Relaxed structures: Im-3m Ta(111) on Cmmm BiTi8O7(010)

4 cells of Ta(111) on 3 of BiTi8O7(010), with [1-21] along [100]; the film is strained by −3.0% and −3.4% in the plane and +3.3% along its normal. The learned potential PET-MAD placed the film on the substrate, for up to three pairs of terminations. DFT then relaxed up to 6 Å on each side of the interface, with the rest of the substrate held and the rest of the film rigid, and the same atoms of each slab alone.

The strained slab of Im-3m Ta(111) alone (Ta52), relaxed in r2SCAN+rVV10:
52
Lattice="0 7.7975 0 -9.0365 0 0 0 0 25.6" pbc="T T F"
Ta -4.67 0.076 7.179
Ta -0.152 0.076 7.179
Ta -6.929 3.974 7.179
Ta -2.411 3.974 7.179
Ta -4.67 2.676 7.945
Ta -0.152 2.676 7.945
Ta -6.929 6.575 7.945
Ta -2.411 6.575 7.945
Ta -6.929 1.384 8.749
Ta -2.411 1.384 8.749
Ta -4.67 5.283 8.749
Ta -0.152 5.283 8.749
Ta -4.67 0.079 9.888
Ta -0.152 0.079 9.888
Ta -6.929 3.978 9.888
Ta -2.411 3.978 9.888
Ta -4.67 2.677 10.8
Ta -0.152 2.677 10.8
Ta -6.929 6.576 10.8
Ta -2.411 6.576 10.8
Ta -6.929 1.376 11.777
Ta -2.411 1.376 11.777
Ta -4.67 5.275 11.777
Ta -0.152 5.275 11.777
Ta -4.67 0.038 12.798
Ta -0.152 0.038 12.798
Ta -6.929 3.937 12.798
Ta -2.411 3.937 12.798
Ta -4.67 2.639 13.773
Ta -0.151 2.639 13.773
Ta -6.929 6.538 13.773
Ta -2.411 6.538 13.773
Ta -6.929 1.341 14.774
Ta -2.411 1.341 14.774
Ta -4.67 5.24 14.774
Ta -0.152 5.24 14.774
Ta -4.669 0.044 15.7
Ta -0.15 0.044 15.7
Ta -6.928 3.943 15.7
Ta -2.409 3.943 15.7
Ta -4.666 2.641 16.819
Ta -0.148 2.641 16.819
Ta -6.925 6.54 16.819
Ta -2.407 6.54 16.819
Ta -6.926 1.343 17.605
Ta -2.408 1.343 17.605
Ta -4.667 5.241 17.605
Ta -0.149 5.241 17.605
Ta -4.672 0.047 18.418
Ta -0.153 0.047 18.418
Ta -6.931 3.946 18.418
Ta -2.413 3.946 18.418

The interface (Bi6O42Ta52Ti48), relaxed in r2SCAN+rVV10:
148
Lattice="0 7.7975 0 -9.0365 0 0 0 0 40.96" pbc="T T F"
Bi -9.033 7.787 6.575
Bi -6.021 7.787 6.575
Bi -3.009 7.787 6.575
O -6.027 3.889 6.745
O -3.015 3.889 6.745
O -0.003 3.889 6.745
Ti -7.531 2.537 7.016
Ti -4.519 2.537 7.016
Ti -1.507 2.537 7.016
Ti -7.535 5.237 7.021
Ti -4.523 5.237 7.021
Ti -1.51 5.237 7.021
O -7.529 2.519 8.909
O -4.517 2.519 8.909
O -1.505 2.519 8.909
O -7.532 5.274 8.912
O -4.519 5.274 8.912
O -1.507 5.274 8.912
Ti -6.026 1.415 9.763
Ti -3.013 1.415 9.763
Ti -0.001 1.415 9.763
Ti -6.025 6.378 9.765
Ti -3.013 6.378 9.765
Ti 0 6.378 9.765
O -7.533 7.796 9.842
O -4.52 7.796 9.842
O -1.508 7.796 9.842
Ti -7.531 3.896 10.327
Ti -4.519 3.896 10.327
Ti -1.507 3.896 10.327
Ti -7.53 0 11.842
Ti -4.518 0 11.842
Ti -1.506 0 11.842
O -7.53 3.899 12.303
O -4.518 3.899 12.303
O -1.506 3.899 12.303
Ti -6.024 2.465 12.403
Ti -3.012 2.465 12.403
Ti 0 2.465 12.403
Ti -6.024 5.332 12.403
Ti -3.012 5.332 12.403
Ti 0 5.332 12.403
O -7.53 1.374 13.261
O -4.518 1.374 13.261
O -1.506 1.374 13.261
O -7.53 6.423 13.261
O -4.518 6.423 13.261
O -1.506 6.423 13.261
O -6.024 0 15.27
O -3.012 0 15.27
O 0 0 15.27
Ti -7.53 1.369 15.27
Ti -4.518 1.369 15.27
Ti -1.506 1.369 15.27
Bi -6.024 3.899 15.27
Bi -3.012 3.899 15.27
Bi 0 3.899 15.27
Ti -7.53 6.428 15.27
Ti -4.518 6.428 15.27
Ti -1.506 6.428 15.27
O -7.525 1.338 17.296
O -1.512 1.338 17.296
O -4.519 1.363 17.263
O -4.518 6.428 17.263
O -7.542 6.464 17.304
O -1.495 6.464 17.304
Ti 0 2.445 18.13
Ti -6.033 2.451 18.113
Ti -3.004 2.451 18.113
O -4.518 3.901 18.126
Ti -6.045 5.335 18.101
Ti -2.992 5.334 18.101
Ti 0 5.331 18.122
O -7.532 3.881 18.188
O -1.504 3.881 18.189
Ti -4.518 7.792 18.659
Ti -7.557 0.016 18.763
Ti -1.48 0.016 18.763
Ti -4.518 3.9 20.078
Ti -7.571 3.89 20.18
Ti -1.466 3.89 20.18
O -4.519 7.768 20.643
Ti -5.976 6.274 20.723
Ti -3.06 6.274 20.723
Ti -6.017 1.419 20.783
Ti -3.02 1.419 20.784
Ti 0 6.299 20.752
O -7.512 7.768 20.882
O -1.525 7.769 20.882
Ti 0 1.494 21.276
O -4.519 2.545 21.415
O -7.552 5.32 21.648
O -1.485 5.32 21.648
O -4.518 5.188 21.673
O -7.353 2.65 21.783
O -1.684 2.65 21.783
Ta 0 3.746 22.639
Ta -7.138 7.304 23.027
Ta -1.899 7.304 23.028
Ta -4.518 3.465 23.197
Ta -4.518 6.138 23.651
Ta -6.838 2.191 23.799
Ta -2.199 2.191 23.799
Ta 0 5.98 24.308
Ta -4.518 0.87 24.734
Ta 0 0.955 24.787
Ta -6.663 4.792 24.877
Ta -2.373 4.792 24.877
Ta 0 3.501 25.772
Ta -6.76 7.436 25.84
Ta -2.276 7.436 25.84
Ta -4.518 3.434 25.905
Ta -6.809 2.213 26.822
Ta -2.227 2.213 26.822
Ta -4.518 6.105 26.828
Ta 0 6.091 26.923
Ta -4.518 0.9 27.816
Ta 0 0.942 27.826
Ta -6.753 4.804 27.85
Ta -2.283 4.804 27.85
Ta -4.518 3.504 28.821
Ta 0 3.504 28.821
Ta -6.777 7.403 28.821
Ta -2.259 7.403 28.821
Ta -6.777 2.206 29.795
Ta -2.259 2.206 29.795
Ta -4.518 6.105 29.795
Ta 0.001 6.105 29.795
Ta -4.518 0.908 30.796
Ta 0 0.908 30.796
Ta -6.777 4.807 30.796
Ta -2.259 4.807 30.796
Ta -9.035 3.51 31.723
Ta -4.516 3.51 31.723
Ta -6.776 7.409 31.723
Ta -2.257 7.409 31.723
Ta -6.773 2.208 32.842
Ta -2.255 2.208 32.842
Ta -9.032 6.107 32.842
Ta -4.514 6.107 32.842
Ta -9.033 0.91 33.627
Ta -4.515 0.91 33.627
Ta -6.774 4.808 33.627
Ta -2.256 4.808 33.627
Ta -4.519 3.513 34.441
Ta -0.001 3.513 34.441
Ta -6.779 7.412 34.441
Ta -2.26 7.412 34.441
